Relaxed structures from a DFT study of these cases:
- MoCl5 adsorbed on a full inhibitor layer of butylamine (bound by BuNH2 → C4H11N*; 1.7 per nm²) on amorphous Si3N4 with 4.3 NH2 and 4.3 NH per nm²
- the reaction N-H* + MoCl5 → N-MoCl4* + HCl at a full inhibitor layer of butylamine (bound by BuNH2 → C4H11N*; 1.7 per nm²) on amorphous Si3N4 with 4.3 NH2 and 4.3 NH per nm²
- the reaction [C4H11N]* + MoCl5 → [C4H11N]·MoCl5 at a full inhibitor layer of butylamine (bound by BuNH2 → C4H11N*; 1.7 per nm²) on amorphous Si3N4 with 4.3 NH2 and 4.3 NH per nm²
- MoCl5 adsorbed on a full inhibitor layer of butylamine (bound by BuNH2 → C4H11N*; 1.7 per nm²), less one molecule per cell, on amorphous Si3N4 with 4.3 NH2 and 4.3 NH per nm²
- the reaction N-H* + MoCl5 → N-MoCl4* + HCl at a full inhibitor layer of butylamine (bound by BuNH2 → C4H11N*; 1.7 per nm²), less one molecule per cell, on amorphous Si3N4 with 4.3 NH2 and 4.3 NH per nm²
- the reaction [C4H11N]* + MoCl5 → [C4H11N]·MoCl5 at a full inhibitor layer of butylamine (bound by BuNH2 → C4H11N*; 1.7 per nm²), less one molecule per cell, on amorphous Si3N4 with 4.3 NH2 and 4.3 NH per nm²

They can include metastable forms and reference structures, such as a clean host or a free molecule. Learned potentials proposed many of the starting structures, and made any amorphous part.

A slab (C4Cl5H39MoN47Si31, net moment 1.7 μB), relaxed in r2SCAN+rVV10 with the first 39 atoms held:
127
Lattice="10.7284 0 0 0.5929 10.8538 0 0 0 27.5" pbc="T T F"
H 2.188 4.547 6
H 5.754 2.33 6.18
H 10.494 4.261 6.169
H 3.997 7.335 6.398
H 6.981 8.052 6.417
H 3.483 2.948 6.589
H 6.258 10.457 6.727
H 5.228 4.859 6.786
Si 1.007 4.577 6.898
H 1.956 8.568 7.009
H 10.335 1.802 7.178
N 3.734 6.919 7.282
Si 5.192 1.868 7.478
N 3.711 2.662 7.536
N 8.811 6.255 7.483
H 2.967 10.382 7.474
N 5.474 0.144 7.553
H 8.732 0.884 7.605
H 11.187 8.916 7.608
N 0.959 6.191 7.706
Si 7.428 7.49 7.714
N 8.138 0.096 7.828
Si 4.791 5.75 7.882
Si 2.231 7.385 7.867
N 10.335 8.554 8.019
N 1.193 3.546 8.275
Si 10.277 6.88 8.401
N 3.258 10.443 8.433
Si 10.619 2.415 8.501
N 6.178 6.616 8.522
Si 6.697 0.455 8.707
N 6.376 2.136 8.839
Si 2.889 3.427 8.774
Si 9.291 9.658 8.783
Si 8.696 4.95 8.914
N 7.897 8.588 8.904
N 9.094 3.269 8.985
N 3.942 4.813 9.137
N 2.371 7.853 9.543
Si 2.203 0.776 9.616
N 0.481 1.077 9.582
Si 3.508 9.242 9.631
Si 7.537 2.997 9.784
N 9.818 5.952 9.77
N 7.282 4.711 9.917
N 3.049 2.231 10.008
N 5.031 8.663 10.065
Si 6.721 8.963 10.119
Si 6.469 6.217 10.23
N 7.024 10.665 10.293
N 9.586 10.429 10.405
Si 3.971 5.042 10.845
N 3.288 10.514 10.822
Si 10.525 0.099 10.963
Si 1.955 7.037 11.134
N 8.102 2.138 11.193
N 7.093 7.621 11.161
Si 7.729 0.404 11.268
N 2.349 5.307 11.315
N 5.058 6.249 11.252
Si 10.037 5.657 11.42
Si 3.649 2.377 11.644
N 4.658 3.695 11.593
N 10.583 4.019 11.706
Si 4.74 7.902 11.669
N 11.098 6.945 11.832
N 0.84 9.518 11.786
Si 9.55 2.664 12.149
N 3.05 7.962 12.156
N 10.546 1.242 12.302
Si 4.182 10.578 12.292
N 4.542 1.118 12.4
H 5.277 3.829 12.384
Si 1.458 4.195 12.373
N 8.643 5.779 12.375
N 2.223 2.637 12.611
Si 7.889 7.281 12.684
Si 10.539 8.385 12.691
N 5.166 9.226 12.731
H 6.154 9.448 12.787
N 7.259 0.266 12.932
H 8.423 5.01 12.993
Si 2.07 9.215 12.96
N 8.936 8.523 13.056
Si 1.297 1.321 13.264
H 8.166 10.214 13.335
Si 5.902 1.17 13.449
N 2.833 10.713 13.385
N 8.99 3.115 13.736
H 6.084 6.186 13.772
H 7.093 3.184 13.939
N 6.693 6.983 13.89
N 6.182 2.739 13.997
N 1.266 4.734 14.004
N 0.922 8.592 14.036
H 9.609 3.744 14.237
H 0.868 5.652 14.152
H 8.722 2.351 14.344
H 5.538 3.177 14.64
H 2.057 4.607 14.626
H 5.432 10.257 14.736
H 0.607 2.814 14.834
N 0.783 1.802 14.913
H 6.909 7.121 14.864
H 1.009 8.075 14.895
N 5.297 0.291 14.974
H 7.589 9.145 15.035
H 10.607 1.368 15.095
H 4.547 0.886 15.358
H 7.177 0.69 15.869
H 9.121 7.351 15.886
C 6.32 0.04 16.057
Cl 3.558 2.804 16.055
C 7.312 9.434 16.054
H 6.438 8.833 16.337
H 9.349 9.712 16.642
Cl 3.059 10.564 16.555
C 8.86 7.64 16.908
H 5.874 0.341 17.006
C 8.491 9.117 16.962
Mo 1.609 1.799 17.052
Cl 0.602 3.893 17.121
H 8.031 7.007 17.24
H 9.715 7.421 17.549
Cl 10.315 0.796 17.618
H 8.271 9.417 17.992
Cl 2.406 1.941 19.157

A slab (C4Cl5H39MoN47Si31, net moment 1 μB), relaxed in r2SCAN+rVV10 with the first 39 atoms held:
127
Lattice="10.7284 0 0 0.5929 10.8538 0 0 0 27.5" pbc="T T F"
H 2.188 4.547 6
H 5.754 2.33 6.18
H 10.494 4.261 6.169
H 3.997 7.335 6.398
H 6.981 8.052 6.417
H 3.483 2.948 6.589
H 6.258 10.457 6.727
H 5.228 4.859 6.786
Si 1.007 4.577 6.898
H 1.956 8.568 7.009
H 10.335 1.802 7.178
N 3.734 6.919 7.282
Si 5.192 1.868 7.478
N 3.711 2.662 7.536
N 8.811 6.255 7.483
H 2.967 10.382 7.474
N 5.474 0.144 7.553
H 8.732 0.884 7.605
H 11.187 8.916 7.608
N 0.959 6.191 7.706
Si 7.428 7.49 7.714
N 8.138 0.096 7.828
Si 4.791 5.75 7.882
Si 2.231 7.385 7.867
N 10.335 8.554 8.019
N 1.193 3.546 8.275
Si 10.277 6.88 8.401
N 3.258 10.443 8.433
Si 10.619 2.415 8.501
N 6.178 6.616 8.522
Si 6.697 0.455 8.707
N 6.376 2.136 8.839
Si 2.889 3.427 8.774
Si 9.291 9.658 8.783
Si 8.696 4.95 8.914
N 7.897 8.588 8.904
N 9.094 3.269 8.985
N 3.942 4.813 9.137
N 2.371 7.853 9.543
Si 2.208 0.778 9.613
N 0.486 1.08 9.577
Si 3.507 9.242 9.626
Si 7.535 2.999 9.784
N 9.813 5.955 9.775
N 7.286 4.713 9.923
N 3.057 2.232 10.011
N 5.03 8.663 10.047
Si 6.719 8.967 10.115
Si 6.471 6.219 10.234
N 7.022 10.667 10.291
N 9.586 10.434 10.398
Si 3.97 5.037 10.845
N 3.295 10.515 10.815
Si 10.524 0.104 10.951
Si 1.956 7.034 11.13
N 8.098 2.141 11.19
N 7.07 7.636 11.182
Si 7.728 0.408 11.262
N 2.347 5.302 11.321
N 5.057 6.243 11.254
Si 10.023 5.672 11.431
Si 3.656 2.373 11.65
N 4.664 3.694 11.601
Si 4.746 7.901 11.643
N 10.568 4.032 11.732
N 11.1 6.953 11.828
N 0.853 9.527 11.771
N 3.056 7.96 12.143
Si 9.534 2.667 12.154
N 10.541 1.246 12.289
Si 4.186 10.576 12.281
N 4.547 1.111 12.41
H 5.274 3.852 12.393
Si 1.453 4.194 12.379
N 8.636 5.816 12.4
N 2.225 2.635 12.609
Si 7.901 7.335 12.701
Si 10.551 8.401 12.68
N 5.163 9.219 12.716
H 6.153 9.436 12.763
N 7.268 0.261 12.922
Si 2.083 9.214 12.942
H 8.419 5.048 13.02
N 8.959 8.572 13.043
Si 1.293 1.313 13.243
H 8.198 10.199 13.301
N 2.836 10.713 13.369
Si 5.9 1.118 13.473
N 8.954 3.1 13.736
H 7.008 3.171 14.035
N 1.279 4.718 14.023
H 6.068 6.442 13.99
N 6.783 7.155 14.001
N 0.94 8.591 14.019
N 6.141 2.654 14.122
H 0.853 5.623 14.18
H 8.64 2.332 14.317
H 9.582 3.691 14.27
H 2.096 4.631 14.618
H 5.466 10.095 14.618
H 5.43 3.1 14.682
N 5.355 0.094 14.938
N 0.757 1.785 14.884
H 0.726 2.816 14.85
H 7.156 7.273 14.932
H 1.011 8.116 14.901
H 10.518 1.48 14.978
H 7.761 9.952 15.294
H 4.65 0.633 15.463
C 7.052 10.545 15.873
H 6.963 0.604 16.198
Cl 3.461 2.496 16.224
H 8.966 8.494 16.37
Cl 2.916 10.294 16.427
H 5.922 8.916 16.685
Mo 1.436 1.483 17.019
H 7.893 7.272 17.077
C 6.517 9.76 17.056
Cl 10.098 0.415 17.246
Cl 0.455 3.587 17.249
C 8.497 8.158 17.299
H 5.837 10.393 17.633
C 7.645 9.243 17.949
H 9.299 7.842 17.967
H 8.281 10.082 18.248
H 7.203 8.852 18.869
Cl 2.051 1.443 19.192

A slab (C4H39N47Si31), relaxed in r2SCAN+rVV10 with the first 39 atoms held:
121
Lattice="10.7284 0 0 0.5929 10.8538 0 0 0 25" pbc="T T F"
H 2.188 4.547 6
H 5.754 2.33 6.18
H 10.494 4.261 6.169
H 3.997 7.335 6.398
H 6.981 8.052 6.418
H 3.483 2.948 6.589
H 6.258 10.457 6.727
H 5.228 4.859 6.786
Si 1.007 4.577 6.898
H 1.956 8.568 7.009
H 10.335 1.802 7.179
N 3.734 6.919 7.282
Si 5.192 1.868 7.478
N 3.711 2.662 7.536
N 8.811 6.255 7.483
H 2.967 10.382 7.474
N 5.474 0.144 7.553
H 8.732 0.884 7.606
H 11.187 8.916 7.608
N 0.959 6.191 7.706
Si 7.428 7.49 7.714
N 8.138 0.096 7.828
Si 4.791 5.75 7.882
Si 2.231 7.385 7.867
N 10.335 8.554 8.019
N 1.193 3.546 8.275
Si 10.277 6.88 8.401
N 3.258 10.443 8.433
Si 10.619 2.415 8.501
N 6.178 6.616 8.522
Si 6.697 0.455 8.707
N 6.376 2.136 8.839
Si 2.889 3.427 8.774
Si 9.291 9.658 8.783
Si 8.696 4.95 8.914
N 7.897 8.588 8.904
N 9.094 3.269 8.985
N 3.942 4.813 9.137
N 2.371 7.853 9.543
Si 2.2 0.78 9.613
N 0.482 1.083 9.579
Si 3.501 9.246 9.625
Si 7.54 2.996 9.782
N 9.812 5.955 9.777
N 7.286 4.711 9.928
N 3.055 2.232 10.014
N 5.025 8.667 10.044
Si 6.716 8.967 10.109
Si 6.472 6.22 10.231
N 7.021 10.667 10.29
N 9.591 10.431 10.399
Si 3.964 5.04 10.842
N 3.277 10.515 10.818
Si 10.528 0.103 10.969
Si 1.945 7.032 11.128
N 8.094 2.14 11.195
N 7.071 7.638 11.18
Si 7.737 0.406 11.251
N 2.341 5.297 11.31
N 5.057 6.241 11.252
Si 10.021 5.667 11.433
N 4.644 3.697 11.619
Si 4.728 7.898 11.627
Si 3.64 2.372 11.659
N 10.561 4.028 11.727
N 11.097 6.942 11.841
N 0.842 9.521 11.788
N 3.051 7.947 12.149
Si 9.544 2.654 12.158
N 10.55 1.246 12.301
H 5.394 3.838 12.275
Si 4.156 10.57 12.287
N 4.532 1.104 12.421
Si 1.445 4.19 12.371
N 8.634 5.813 12.407
N 2.216 2.641 12.615
H 6.15 9.457 12.648
Si 7.898 7.334 12.697
Si 10.548 8.394 12.694
N 5.165 9.215 12.7
N 7.277 0.214 12.908
Si 2.071 9.207 12.948
H 8.395 5.035 13.007
N 8.958 8.551 13.084
H 8.22 10.125 13.244
Si 1.286 1.326 13.314
Si 5.905 1.056 13.446
N 2.838 10.688 13.402
N 8.97 3.074 13.759
H 6.004 6.466 13.871
N 1.278 4.785 14.003
N 6.753 7.136 13.994
H 7.058 3.023 14.105
H 0.965 5.748 14.054
N 0.944 8.576 14.05
N 6.164 2.54 14.212
H 9.64 3.682 14.224
H 8.864 2.243 14.332
H 5.388 3.164 14.375
H 5.512 9.941 14.457
H 2.117 4.688 14.561
H 1.099 7.898 14.777
H 7.192 6.984 14.892
N 5.948 10.79 14.869
N 0.997 1.728 14.954
H 0.694 2.669 15.162
H 7.747 9.783 15.162
H 4.619 0.407 15.397
H 0.527 1.043 15.528
C 7.061 10.371 15.772
H 6.984 0.423 16.099
H 8.966 8.292 16.161
H 5.99 8.705 16.586
H 7.973 7.076 16.975
C 6.57 9.559 16.955
C 8.573 7.978 17.131
H 5.896 10.17 17.566
H 9.423 7.696 17.754
C 7.74 9.063 17.807
H 8.379 9.915 18.064
H 7.349 8.682 18.754

A slab (C4H39N47Si31), relaxed in r2SCAN+rVV10 with the first 39 atoms held:
121
Lattice="10.7284 0 0 0.5929 10.8538 0 0 0 25" pbc="T T F"
H 2.188 4.547 6
H 5.754 2.33 6.18
H 10.494 4.261 6.169
H 3.997 7.335 6.398
H 6.981 8.052 6.418
H 3.483 2.948 6.589
H 6.258 10.457 6.727
H 5.228 4.859 6.786
Si 1.007 4.577 6.898
H 1.956 8.568 7.009
H 10.335 1.802 7.179
N 3.734 6.919 7.282
Si 5.192 1.868 7.478
N 3.711 2.662 7.536
N 8.811 6.255 7.483
H 2.967 10.382 7.474
N 5.474 0.144 7.553
H 8.732 0.884 7.606
H 11.187 8.916 7.608
N 0.959 6.191 7.706
Si 7.428 7.49 7.714
N 8.138 0.096 7.828
Si 4.791 5.75 7.882
Si 2.231 7.385 7.867
N 10.335 8.554 8.019
N 1.193 3.546 8.275
Si 10.277 6.88 8.401
N 3.258 10.443 8.433
Si 10.619 2.415 8.501
N 6.178 6.616 8.522
Si 6.697 0.455 8.707
N 6.376 2.136 8.839
Si 2.889 3.427 8.774
Si 9.291 9.658 8.783
Si 8.696 4.95 8.914
N 7.897 8.588 8.904
N 9.094 3.269 8.985
N 3.942 4.813 9.137
N 2.371 7.853 9.543
Si 2.197 0.779 9.611
N 0.479 1.084 9.579
Si 3.499 9.246 9.624
Si 7.549 2.99 9.774
N 9.807 5.956 9.778
N 7.28 4.706 9.93
N 3.054 2.23 10.009
N 5.025 8.673 10.034
Si 6.713 8.97 10.105
Si 6.469 6.224 10.227
N 7.02 10.668 10.289
N 9.587 10.436 10.399
Si 3.948 5.052 10.85
N 3.272 10.515 10.816
Si 10.524 0.107 10.967
Si 1.943 7.038 11.128
N 8.082 2.141 11.199
N 5.049 6.251 11.229
N 7.06 7.641 11.179
Si 7.73 0.4 11.261
N 2.325 5.299 11.305
Si 10.013 5.675 11.435
Si 4.737 7.906 11.623
Si 3.615 2.384 11.661
N 4.57 3.75 11.738
N 10.547 4.033 11.729
H 5.574 3.678 11.82
N 11.095 6.947 11.838
N 0.849 9.525 11.778
N 3.055 7.951 12.146
Si 9.536 2.657 12.165
N 10.536 1.244 12.303
Si 4.162 10.576 12.277
N 4.529 1.119 12.39
Si 1.429 4.199 12.374
N 8.627 5.821 12.407
N 2.191 2.647 12.606
Si 7.896 7.346 12.695
Si 10.549 8.403 12.684
N 5.169 9.226 12.693
H 6.154 9.472 12.654
N 7.251 0.218 12.917
Si 2.077 9.212 12.942
H 8.391 5.046 13.011
N 8.958 8.564 13.056
Si 1.276 1.328 13.311
H 8.181 10.134 13.269
Si 5.89 1.097 13.435
N 2.843 10.699 13.399
N 8.97 3.079 13.765
H 6.004 6.497 13.888
H 5.395 3.288 14.017
N 1.272 4.794 14.004
N 6.761 7.159 14.004
N 0.942 8.591 14.042
N 6.136 2.611 14.137
H 7.056 3.047 14.055
H 0.958 5.757 14.055
H 9.643 3.683 14.228
H 8.853 2.254 14.344
H 2.12 4.704 14.551
H 5.737 9.933 14.569
H 1.085 7.925 14.783
N 5.25 0.056 14.889
H 7.212 6.988 14.893
N 0.996 1.737 14.95
H 4.286 0.362 15.053
H 0.731 2.689 15.161
H 8.012 0.069 15.357
H 0.519 1.07 15.539
H 7.894 9.346 15.551
C 7.984 10.327 16.032
C 6.019 0.104 16.174
H 6.089 1.154 16.464
H 10.656 9.897 16.474
H 9.833 8.409 16.88
H 6.023 10.426 16.926
C 10.012 9.43 17.223
C 8.698 10.186 17.371
H 8.289 0.326 17.794
H 8.049 9.665 18.084
H 10.555 9.383 18.169
